Relaxed surfaces of RbMnCoAs2 (I-4m2)

Miller indices refer to the conventional cell with roughly a = 4.0 Å, c = 14.0 Å. A slab's termination, or an adsorbate's site, needn't be the most stable one. Unless it was free, the lattice is the bulk crystal's, which may come from another functional.

A (001) slab (8 As, 4 Co, 4 Mn and 4 Rb atoms, net moment 4.4 μB), relaxed in r2SCAN:
20
Lattice="5.6067 0 0 0 5.6067 0 0 0 30.3478" pbc="T T F"
Rb 0 0 8.327
As 2.803 0 10.186
As 0 2.803 10.186
Mn 1.408 1.408 11.563
Co 4.203 1.403 11.564
Co 1.403 4.203 11.564
Mn 4.199 4.199 11.563
As 0 0 12.934
As 2.803 2.803 12.938
Rb 2.803 0 15.174
Rb 0 2.803 15.174
As 0 0 17.41
As 2.803 2.803 17.414
Co 1.4 1.4 18.783
Mn 4.211 1.396 18.785
Mn 1.396 4.211 18.785
Co 4.207 4.207 18.783
As 2.803 0 20.162
As 0 2.803 20.162
Rb 2.803 2.803 22.021

A (103) slab (8 As, 4 Co, 4 Mn and 4 Rb atoms, net moment 4.4 μB), relaxed in r2SCAN with the first 10 atoms held:
20
Lattice="3.9645 0 0 -1.9823 9.3567 0 0 0 26.6128" pbc="T T F"
Mn 1.982 0.269 11.011
As 0 7.306 11.669
Rb 1.982 4.317 11.776
As 0 1.328 11.883
Co 1.982 8.366 12.541
Mn 0 7.106 14.072
As 0 4.787 14.73
Rb 1.982 1.798 14.837
As 1.982 8.165 14.944
Co 1.982 5.846 15.602
Mn 1.982 2.831 8.137
As 1.982 0.485 8.601
Rb 1.982 6.927 8.707
As 0 3.918 8.836
Co 0 1.564 9.474
Mn 0 4.548 17.133
As 0 2.199 17.875
As 1.982 5.691 17.968
Rb 0 8.591 17.964
Co 1.982 3.336 18.254

A (102) slab (14 As, 7 Co, 7 Mn and 7 Rb atoms, net moment 7.4 μB), relaxed in r2SCAN with the first 13 atoms held:
35
Lattice="3.9645 0 0 0 16.4805 0 0 0 27.6469" pbc="T T F"
Rb 1.982 3.472 12.086
Co 1.982 7.592 12.086
Mn 1.982 15.832 12.086
As 0 0.555 12.746
As 1.982 13.676 13.163
Mn 0 6.638 13.823
Rb 0 10.758 13.823
Co 0 14.878 13.823
As 1.982 7.841 14.484
As 0 4.482 14.901
Rb 1.982 1.564 15.561
Co 1.982 5.685 15.561
Mn 1.982 13.925 15.561
As 0 8.439 7.927
Rb 1.982 5.53 8.524
Mn 1.982 1.347 8.782
Co 1.982 9.195 8.826
As 0 2.542 9.271
As 1.982 15.607 9.678
Rb 0 12.722 10.202
Co 0 0.346 10.332
Mn 0 8.586 10.357
As 1.982 9.776 11.125
As 0 6.415 11.412
As 0 15.137 16.203
As 1.982 11.759 16.683
Mn 0 4.711 17.305
Rb 0 8.773 17.34
Co 0 12.976 17.324
As 1.982 5.989 17.914
As 0 2.545 18.465
Co 1.982 3.733 18.636
Mn 1.982 12.326 19.018
Rb 1.982 16.189 19.128
As 0 13.354 19.712

A (112) slab (10 As, 5 Co, 5 Mn and 5 Rb atoms, net moment 5.6 μB), relaxed in r2SCAN:
25
Lattice="5.6067 0 0 0 7.7488 0 0 0 27.9743" pbc="T T F"
As 5.49 4.603 7.849
Rb 2.779 6.782 8.278
Mn 1.382 3.026 8.778
Co 4.322 3.052 8.993
As 0.045 1.13 9.54
As 2.784 3.709 10.637
Rb 5.605 5.803 11.309
Co 1.409 1.872 11.397
Mn 4.219 1.856 11.383
As 2.809 0.071 12.175
As 5.605 2.625 13.206
Mn 1.404 0.832 13.987
Co 4.201 0.832 13.987
Rb 2.802 4.706 13.987
As 5.605 6.787 14.769
As 2.809 1.593 15.8
Co 1.409 7.54 16.577
Mn 4.219 7.556 16.591
Rb 5.605 3.609 16.665
As 2.784 5.703 17.338
As 0.045 0.534 18.434
Co 4.322 6.36 18.981
Mn 1.382 6.387 19.196
Rb 2.779 2.63 19.696
As 5.49 4.809 20.126

A (215) slab (14 As, 7 Co, 7 Mn and 7 Rb atoms, net moment 7.1 μB), relaxed in r2SCAN with the first 13 atoms held:
35
Lattice="8.8649 0 0 -4.4325 8.4753 0 0 0 25.7986" pbc="T T F"
Mn 4.432 7.715 11.01
Rb 3.546 3.709 11.388
As 0.886 1.336 11.804
Co -1.773 8.178 11.766
Mn 5.319 0.167 12.522
As 2.659 7.009 12.484
Rb 0 4.636 12.899
Co 7.978 0.63 13.277
As 6.205 2.264 13.315
Mn 1.773 1.094 14.033
As -0.886 7.936 13.995
Rb 5.319 5.563 14.41
Co 4.432 1.558 14.788
As 4.646 4.299 7.843
Mn 2.813 5.745 8.078
Rb 2.03 1.761 8.153
As 3.603 7.928 8.742
Co 5.243 6.184 8.971
As 0.931 5.096 9.399
Mn -0.867 6.666 9.613
Rb 7.069 2.703 9.712
Co 1.788 7.191 10.208
As 4.439 0.347 10.264
As -2.654 6.02 11.107
As 2.66 3.241 14.725
As -0.013 0.457 15.506
Mn 7.062 2.093 15.618
Co 0.798 2.641 15.972
Rb 1.766 6.601 16.154
As -0.866 4.17 16.501
Mn 3.439 3.123 16.998
As 5.178 1.414 17.06
Co 5.951 3.622 17.469
Rb -2.078 7.527 17.75
As 4.3 5.078 17.98

A (316) slab (20 As, 10 Co, 10 Mn and 10 Rb atoms, net moment 12.3 μB), relaxed in r2SCAN with the first 15 atoms held:
50
Lattice="9.5644 0 0 -2.9911 10.6755 0 0 0 27.02" pbc="T T F"
As 1.692 3.375 12.32
Co 3.961 4.187 12.398
Rb 0.822 6.855 12.398
Mn -2.317 9.524 12.398
As -0.048 10.336 12.476
As 8.791 0.476 13.432
Co 1.496 1.288 13.51
Rb 7.921 3.956 13.51
Mn 4.782 6.625 13.51
As 7.051 7.437 13.588
As 3.335 8.253 14.544
Rb 5.456 1.057 14.622
Mn 2.317 3.726 14.622
Co 5.604 9.064 14.622
As 4.586 4.538 14.7
Rb 4.326 8.295 7.826
As 6.271 0.982 7.929
Mn 1.179 10.583 8.041
As 2.573 1.473 8.978
As 0.924 8.411 9.018
Rb 1.692 4.88 9.073
Co 4.857 2.096 9.302
Mn -1.269 7.544 9.298
Rb 8.783 1.903 10.083
As 6.707 9.157 10.077
Co -0.578 10.013 10.125
As 7.93 5.396 10.235
Mn 5.687 4.556 10.273
As 4.194 6.254 11.14
Co 6.472 7.032 11.241
Mn 3.138 1.749 11.326
Rb 3.309 9.729 11.32
As 5.457 2.494 11.529
As 0.81 5.43 15.49
Co 3.091 6.132 15.623
Mn -0.172 0.82 15.745
As 2.108 1.644 15.81
Rb 0.027 8.89 16.075
Co 0.531 3.295 16.493
As 7.974 2.437 16.876
Mn 3.991 8.432 16.871
As 6.245 9.351 16.861
Rb 7.107 5.898 17.109
Co 7.579 0.24 17.524
Mn 1.437 5.346 17.816
As 3.722 6.182 17.9
As 2.719 9.941 18.348
Rb 4.473 2.6 18.365
Co 2.165 7.736 18.712
As 0.206 6.751 19.202

A (314) slab (18 As, 9 Co, 9 Mn and 9 Rb atoms, net moment 10.3 μB), relaxed in r2SCAN with the first 19 atoms held:
45
Lattice="7.7488 0 0 2.0284 12.3717 0 0 0 26.5593" pbc="T T F"
As 4.647 9.402 11.361
Co 1.846 1.603 11.503
Mn 2.86 7.789 11.503
As 2.088 12.362 11.645
Rb 5.72 2.873 12.095
As 3.632 5.757 12.545
Mn 1.846 4.144 12.687
Co 2.86 10.33 12.687
As 8.823 8.717 12.83
Rb 6.735 11.6 13.28
As 2.618 2.112 13.73
Mn 0.832 0.499 13.872
Co 1.846 6.685 13.872
As 7.808 5.072 14.014
Rb 5.72 7.955 14.464
As 3.632 10.838 14.914
Co 0.832 3.04 15.056
Mn 1.846 9.226 15.056
As 6.794 1.427 15.198
As 3.242 11.051 7.961
Co 2.863 0.242 8.228
Rb 6.885 1.741 8.248
As 4.511 4.485 8.919
Mn 2.997 2.75 9.27
As 2.218 7.189 9.276
Co 3.514 9.128 9.27
Rb 7.826 10.141 9.461
As 3.8 0.687 10.261
Co 2.885 5.245 10.318
Mn 3.878 11.472 10.327
As 1.101 3.633 10.447
Rb 6.743 6.462 10.705
Rb 4.735 4.384 15.792
As 2.632 7.171 16.076
Co 9.551 11.699 16.221
Mn 8.594 5.528 16.268
As 7.669 10.169 16.314
Rb 3.675 0.625 16.964
Co 8.415 8.051 17.06
As 1.663 3.513 17.212
Mn 7.928 1.681 17.342
As 6.929 6.468 17.615
Rb 4.709 8.994 18.274
Mn 8.881 10.124 18.41
As 2.626 11.966 18.467

A (312) slab (18 As, 9 Co, 9 Mn and 9 Rb atoms, net moment 11.3 μB), relaxed in r2SCAN with the first 20 atoms held:
45
Lattice="7.7488 0 0 -4.0567 11.8624 0 0 0 27.8693" pbc="T T F"
Mn 2.86 0.316 11.656
Co 0.832 6.247 11.656
Rb 3.692 9.212 11.656
As 0.06 3.995 12.039
As 0.59 10.801 12.508
Co 1.846 2.619 12.891
Rb 4.706 5.584 12.891
Mn -0.182 8.55 12.891
As 1.074 0.367 13.274
As 1.604 7.173 13.743
Rb 5.72 1.956 14.126
Mn 0.832 4.922 14.126
Co -1.197 10.853 14.126
As -1.969 8.602 14.509
As 2.618 3.545 14.978
Mn 1.846 1.294 15.361
Co -0.182 7.225 15.361
Rb 2.678 10.191 15.361
As -0.955 4.973 15.744
As -0.424 11.78 16.214
Rb 4.778 4.511 8.189
As 0.898 3.471 8.472
Co 0.274 5.63 9.446
Co 2.197 1.773 9.542
Mn 1.009 8.181 9.479
As -1.902 11.288 9.518
As 2.594 6.428 10.02
Rb 6.644 0.985 10.202
Mn 1.939 4.119 10.535
As -1.031 7.461 10.633
Co -0.507 9.822 10.617
As 3.631 2.605 11.293
Co 0.825 3.504 16.617
Mn -1.197 9.506 16.662
Rb 3.743 6.626 16.817
As -0.084 1.324 16.853
As 0.65 8.152 17.363
Co -2.36 11.742 17.549
Mn 0.203 5.849 17.678
Rb 4.658 2.843 17.917
As -2.79 9.715 18.534
As 1.584 4.248 18.777
Mn 0.988 1.945 18.941
Rb 1.538 10.728 19.418
As -2.09 11.733 19.885

A (101) slab (12 As, 6 Co, 6 Mn and 6 Rb atoms, net moment 6.4 μB), relaxed in r2SCAN with the first 12 atoms held:
30
Lattice="7.929 0 0 -1.9823 7.4909 0 0 0 27.3695" pbc="T T F"
Rb 1.982 6.442 11.773
Rb 5.947 6.442 11.773
Mn 1.982 2.434 12.729
Mn 5.947 2.434 12.729
As 0 3.757 13.092
As 3.965 3.757 13.092
As 1.982 0.586 14.277
As 5.947 0.586 14.277
Co 0 1.91 14.641
Co 3.965 1.91 14.641
Rb 1.982 5.393 15.596
Rb 5.947 5.393 15.596
Rb -0.001 0.008 8.041
Mn 2.008 3.641 9.1
Mn 5.926 3.579 9.07
As -0.018 4.827 9.204
As 3.99 4.888 9.31
As 2.005 1.646 10.437
As 5.925 1.632 10.443
Co 0.001 2.967 10.783
Co 3.968 2.981 10.803
Mn 1.982 1.347 16.568
Mn 5.946 1.38 16.562
As 0.002 2.749 16.857
As 3.962 2.752 16.858
Co 0.002 0.711 18.075
Co 3.964 0.726 18.078
As 0.007 7.035 18.249
As 3.959 7.029 18.159
Rb 1.98 4.325 19.385

A (213) slab (14 As, 7 Co, 7 Mn and 7 Rb atoms, net moment 9.9 μB), relaxed in r2SCAN with the first 12 atoms held:
35
Lattice="7.7488 0 0 1.0142 8.8067 0 0 0 27.1888" pbc="T T F"
Co 2.86 5.917 12.11
As 1.074 4.338 12.467
Rb 6.735 7.256 12.525
As 3.632 1.366 12.584
Mn 2.86 8.594 12.941
Co 1.846 2.464 13.773
As 7.808 0.885 14.131
Rb 5.72 3.803 14.189
As 3.632 6.72 14.247
Mn 1.846 5.142 14.605
Co 1.846 7.819 15.437
As 7.808 6.24 15.795
Mn 4.056 1.654 8.153
Rb 7.813 5.565 8.966
As 1.965 2.467 9.089
Co 3.693 4.056 9.073
As 5.697 8.412 9.205
Mn 4.005 6.762 9.672
Co 2.855 0.601 10.423
Rb 6.803 1.847 10.831
As 2.114 7.789 10.771
As 4.739 4.837 10.986
Mn 2.839 3.227 11.321
Rb 4.698 0.336 15.899
As 2.626 3.257 15.907
Mn 0.822 1.673 16.308
Co 0.808 4.333 16.989
As 2.581 8.491 17.57
As 6.913 2.884 17.727
Rb 4.648 5.68 17.819
Mn 8.471 6.918 18.007
Co 7.36 0.698 18.423
As 1.066 4.827 19.152
As 6.832 8.112 19.239
Rb 3.352 1.927 19.515

A (215) slab (14 As, 7 Co, 7 Mn and 7 Rb atoms, net moment 7.5 μB), relaxed in r2SCAN with the first 13 atoms held:
35
Lattice="8.8649 0 0 -4.4325 8.4753 0 0 0 26.1005" pbc="T T F"
Co 5.319 6.324 11.35
As 3.546 7.957 11.388
As 0.886 5.154 12.068
Mn -0.886 6.788 12.106
Rb 7.092 2.782 12.484
As 4.432 0.409 12.899
Co 1.773 7.251 12.861
As -2.659 6.082 13.579
Mn 4.432 7.715 13.617
Rb 3.546 3.709 13.995
As 0.886 1.336 14.41
Co -1.773 8.178 14.373
As 2.659 7.009 15.09
Rb 4.496 8.165 7.895
As 1.805 5.904 8.304
Co 3.627 4.523 8.6
As -0.78 3.241 8.946
Mn 6.318 4.732 9.271
Rb 5.342 0.773 9.396
Co 0.051 5.261 9.774
As -1.738 6.942 9.832
Mn 2.63 5.886 10.599
As 4.45 4.134 10.698
Rb 1.74 1.86 10.983
Mn 5.327 0.181 15.066
Rb 0.036 4.672 15.68
Co 7.969 0.63 15.802
As 6.217 2.328 15.94
As -0.886 7.913 16.618
Mn 1.626 1.045 16.75
Co 4.145 1.701 16.834
Rb 5.062 5.58 17.356
As 2.545 3.084 17.524
Mn 6.201 0.439 17.645
As 8.589 0.405 18.05

A (219) slab (18 As, 9 Co, 9 Mn and 9 Rb atoms, net moment 9.2 μB), relaxed in r2SCAN with the first 15 atoms held:
45
Lattice="8.8649 0 0 -2.6595 10.7629 0 0 0 26.015" pbc="T T F"
Mn 0 0.861 11.52
As 0.886 3.097 11.693
Rb 0 6.571 11.817
As -0.886 10.046 11.942
Co 2.659 1.519 12.115
Mn 5.319 2.176 12.71
As 6.205 4.411 12.883
Rb 5.319 7.886 13.007
As 7.092 0.598 13.132
Co 7.978 2.833 13.305
Mn 1.773 3.49 13.9
As 2.659 5.725 14.073
Rb 1.773 9.2 14.197
As 3.546 1.912 14.322
Co 4.432 4.147 14.495
Rb 1.847 2.36 8.149
Mn -0.735 7.486 8.126
As 0.053 9.766 8.13
As 1.107 6.004 8.299
Co 1.675 8.151 8.865
Mn 4.421 8.954 9.244
As 7.986 0.423 9.299
Rb 7.119 3.839 9.422
As 6.185 7.348 9.502
Co -1.776 9.559 9.709
Mn 0.884 10.314 10.334
As 4.412 1.8 10.487
Rb 3.54 5.253 10.685
Co 6.194 0.243 10.93
As 2.668 8.741 10.9
Mn 7.089 4.768 15.087
As -0.902 7.04 15.149
Rb -1.775 10.523 15.354
As -0.008 3.2 15.501
Co 0.864 5.478 15.676
Mn 3.525 6.22 16.322
Co 6.118 6.809 16.524
As 4.474 8.447 16.557
Rb 6.165 1.13 16.651
As 5.294 4.591 16.692
Mn -0.107 7.666 17.346
Co 2.401 8.288 17.605
As 0.749 9.856 17.719
Rb 2.55 2.684 17.905
As 1.646 6.054 17.868

A (111) slab (16 As, 8 Co, 8 Mn and 8 Rb atoms, net moment 10.2 μB), relaxed in r2SCAN with the first 15 atoms held:
40
Lattice="5.6067 0 0 -2.8033 14.7172 0 0 0 26.6466" pbc="T T F"
Rb 0 6.558 11.39
As 2.803 8.756 11.817
Co 1.402 2.745 12.078
Mn 4.205 2.745 12.078
As 0 11.451 12.339
Rb 2.803 13.649 12.766
As 2.803 1.131 13.193
Co -1.402 9.836 13.454
Mn 1.402 9.836 13.454
As 0 3.825 13.715
Rb 2.803 6.024 14.142
As 0 8.222 14.569
Mn 1.402 2.211 14.83
Co 4.205 2.211 14.83
As 2.803 10.917 15.091
Mn 1.411 10.866 7.913
As -0.099 4.785 8.101
Rb 2.789 6.921 8.19
Co -1.394 10.82 8.204
As 0.062 9.179 9.009
Mn 1.38 3.4 9.311
Co 4.323 3.483 9.514
As 2.749 12.058 9.546
Rb -0.004 14.306 9.757
As 0.03 1.681 10.41
Mn -1.395 10.355 10.718
Co 1.402 10.36 10.71
As 2.776 4.43 11.008
Rb -0.008 13.053 15.549
As -0.031 0.504 15.872
Mn -1.405 9.306 16.167
Co 1.403 9.309 16.154
As 2.836 3.256 16.528
Rb 0.009 5.605 17.258
As 2.752 7.94 17.316
Co 1.513 1.428 17.382
Mn 4.169 1.482 17.589
As 0.048 10.118 17.754
Rb 2.754 12.434 18.611
As 2.672 0.037 18.73

A (321) slab (20 As, 10 Co, 10 Mn and 10 Rb atoms, net moment 12.2 μB), relaxed in r2SCAN with the first 20 atoms held:
50
Lattice="7.7488 0 0 2.6778 13.3645 0 0 0 27.5162" pbc="T T F"
Mn 7.566 9.927 11.787
As 3.632 3.73 11.891
As 7.808 5.315 12.231
Co 6.552 12.482 12.336
Rb 4.706 7.078 12.61
Mn 2.86 1.673 12.884
As 9.353 8.841 12.988
As 5.78 10.425 13.328
Co 1.846 4.229 13.432
Rb 2.678 12.188 13.706
Mn 8.581 6.784 13.98
As 4.647 0.587 14.084
As 1.074 2.172 14.424
Co 7.566 9.339 14.528
Rb 5.72 3.935 14.802
Mn 6.552 11.894 15.077
As 2.618 5.698 15.181
As 6.794 7.282 15.521
Co 2.86 1.085 15.625
Rb 3.692 9.045 15.899
Rb 4.856 4.778 8.451
Mn 8.804 8.464 8.479
As 0.927 3.804 8.982
Co 8.042 6.137 9.343
Co 7.452 10.466 9.311
Mn 6.51 13.175 9.579
As 2.629 7.097 9.692
As 6.743 8.236 9.823
Co 2.311 2.422 10.326
Rb 3.747 10.339 10.274
As 8.374 12.084 10.693
Mn 1.961 4.992 10.767
As 2.003 0.218 11.078
Co 8.581 7.401 11.279
Rb 6.714 2.023 11.418
Mn 1.858 3.666 16.268
As 8.306 10.683 16.348
Co 8.567 6.194 16.577
As 4.753 12.378 16.638
Rb 6.836 0.849 17.298
As 3.696 2.509 17.311
Mn 7.446 8.596 17.406
Co 6.485 11.151 17.815
As 8.175 4.538 18.096
Mn 3.282 0.36 18.223
Rb 4.694 5.777 18.492
As 8.865 7.011 18.681
As 5.726 9.236 18.84
Rb 2.322 10.304 19.631
As 7.275 12.416 19.602

A (110) slab (16 As, 8 Co, 8 Mn and 8 Rb atoms, net moment 9 μB), relaxed in r2SCAN:
40
Lattice="5.6067 0 0 0 14.4478 0 0 0 27.1133" pbc="T T F"
Rb 2.803 7.224 7.478
As 5.48 4.933 7.881
As 0.126 9.515 7.881
Mn 1.386 3.812 9.313
Mn 4.22 10.635 9.313
Co 4.318 3.891 9.506
Co 1.289 10.557 9.506
Rb 2.803 0 10.375
As 0.053 2.302 10.705
Rb 0 7.224 10.723
As 5.554 12.146 10.705
As 2.79 5.104 10.817
As 2.816 9.344 10.817
Mn 4.232 3.645 12.166
Co 1.416 3.652 12.17
Mn 1.375 10.803 12.166
Co 4.191 10.796 12.17
Rb 0 0 13.439
As 2.819 2.224 13.499
As 2.788 12.224 13.499
As 0.016 5 13.615
As 5.591 9.448 13.615
Rb 2.803 7.224 13.674
Mn 1.429 3.579 14.947
Co 4.219 3.572 14.944
Co 1.388 10.875 14.944
Mn 4.178 10.869 14.947
As 5.593 2.12 16.297
As 0.013 12.328 16.297
Rb 2.803 0 16.39
As 2.856 4.922 16.408
As 2.75 9.526 16.408
Rb 0 7.224 16.739
Co 1.515 3.333 17.608
Co 4.092 11.115 17.608
Mn 4.19 3.412 17.8
Mn 1.417 11.036 17.8
As 2.677 2.291 19.233
As 2.93 12.156 19.233
Rb 0 0 19.635

A (314) slab (18 As, 9 Co, 9 Mn and 9 Rb atoms, net moment 11.2 μB), relaxed in r2SCAN with the first 19 atoms held:
45
Lattice="7.7488 0 0 2.0284 12.3717 0 0 0 26.4171" pbc="T T F"
As 4.647 9.402 11.361
Co 1.846 1.603 11.503
Mn 2.86 7.789 11.503
As 2.088 12.362 11.645
Rb 5.72 2.873 12.095
As 3.632 5.757 12.545
Mn 1.846 4.144 12.687
Co 2.86 10.33 12.687
As 8.823 8.717 12.83
Rb 6.735 11.6 13.28
As 2.618 2.112 13.73
Mn 0.832 0.499 13.872
Co 1.846 6.685 13.872
As 7.808 5.072 14.014
Rb 5.72 7.955 14.464
As 3.632 10.838 14.914
Co 0.832 3.04 15.056
Mn 1.846 9.226 15.056
As 6.794 1.427 15.198
As 3.306 10.939 7.952
Co 2.836 0.238 8.228
Rb 6.934 1.665 8.328
Mn 4.046 6.764 8.271
As 4.656 4.525 8.871
Mn 3.023 2.797 9.222
As 1.944 7.334 9.283
Co 3.567 9.057 9.278
Rb 7.743 10.189 9.44
As 3.774 0.726 10.258
Co 2.865 5.293 10.282
Mn 3.885 11.465 10.327
As 1.12 3.648 10.434
Rb 6.781 6.449 10.929
Rb 4.699 4.347 15.812
As 2.607 7.133 16.067
Co 9.56 11.713 16.162
Mn 8.566 5.503 16.286
As 7.898 10.205 16.618
Rb 3.653 0.577 17.008
Co 8.406 8.002 17.082
As 1.612 3.464 17.238
Mn 7.834 1.654 17.361
As 6.857 6.467 17.583
Rb 4.412 9.052 18.277
As 2.033 11.848 18.418

A (316) slab (20 As, 10 Co, 10 Mn and 10 Rb atoms, net moment 11.1 μB), relaxed in r2SCAN with the first 20 atoms held:
50
Lattice="9.5644 0 0 -2.9911 10.6755 0 0 0 26.0634" pbc="T T F"
As 3.335 8.253 11.286
Rb 5.456 1.057 11.364
Mn 2.317 3.726 11.364
As 4.586 4.538 11.441
Co 5.604 9.064 11.364
As 0.87 5.353 12.398
Mn -0.148 0.827 12.476
Co 3.139 6.165 12.476
Rb 0 8.834 12.476
As 2.121 1.638 12.553
As 7.969 2.454 13.51
Co 0.674 3.266 13.588
Rb 7.099 5.935 13.588
Mn 3.961 8.603 13.588
As 6.229 9.415 13.665
As 2.513 10.231 14.622
Co 7.773 0.367 14.7
Rb 4.634 3.036 14.7
Mn 1.496 5.704 14.7
As 3.764 6.516 14.777
Rb 3.517 9.961 7.827
As 4.241 6.309 7.946
As 5.432 2.826 8.016
Mn 3.361 1.815 8.225
Co 6.313 7.245 8.369
As 1.767 3.394 9.04
Rb 0.94 6.828 9.043
Co 4.022 4.267 9.105
As 0.01 10.332 9.137
Mn -2.203 9.471 9.265
Rb 7.955 3.885 10.11
As 8.836 0.44 10.153
Co 1.546 1.269 10.22
Mn 4.769 6.636 10.296
As 7.144 7.394 10.508
As -0.029 7.411 15.621
Mn 8.558 2.786 15.847
Co 2.29 8.132 15.775
As 1.271 3.628 15.886
Rb 2.151 0.225 15.987
Co -0.315 5.256 16.546
As 8.351 0.631 16.981
As 7.164 4.437 17.029
Rb 6.179 7.881 17.008
Mn 3.08 10.431 16.988
Co 6.716 2.217 17.622
Mn 0.851 7.063 17.835
As 4.714 1.319 18.099
As 2.879 8.261 18.065
Rb 3.741 4.609 18.337
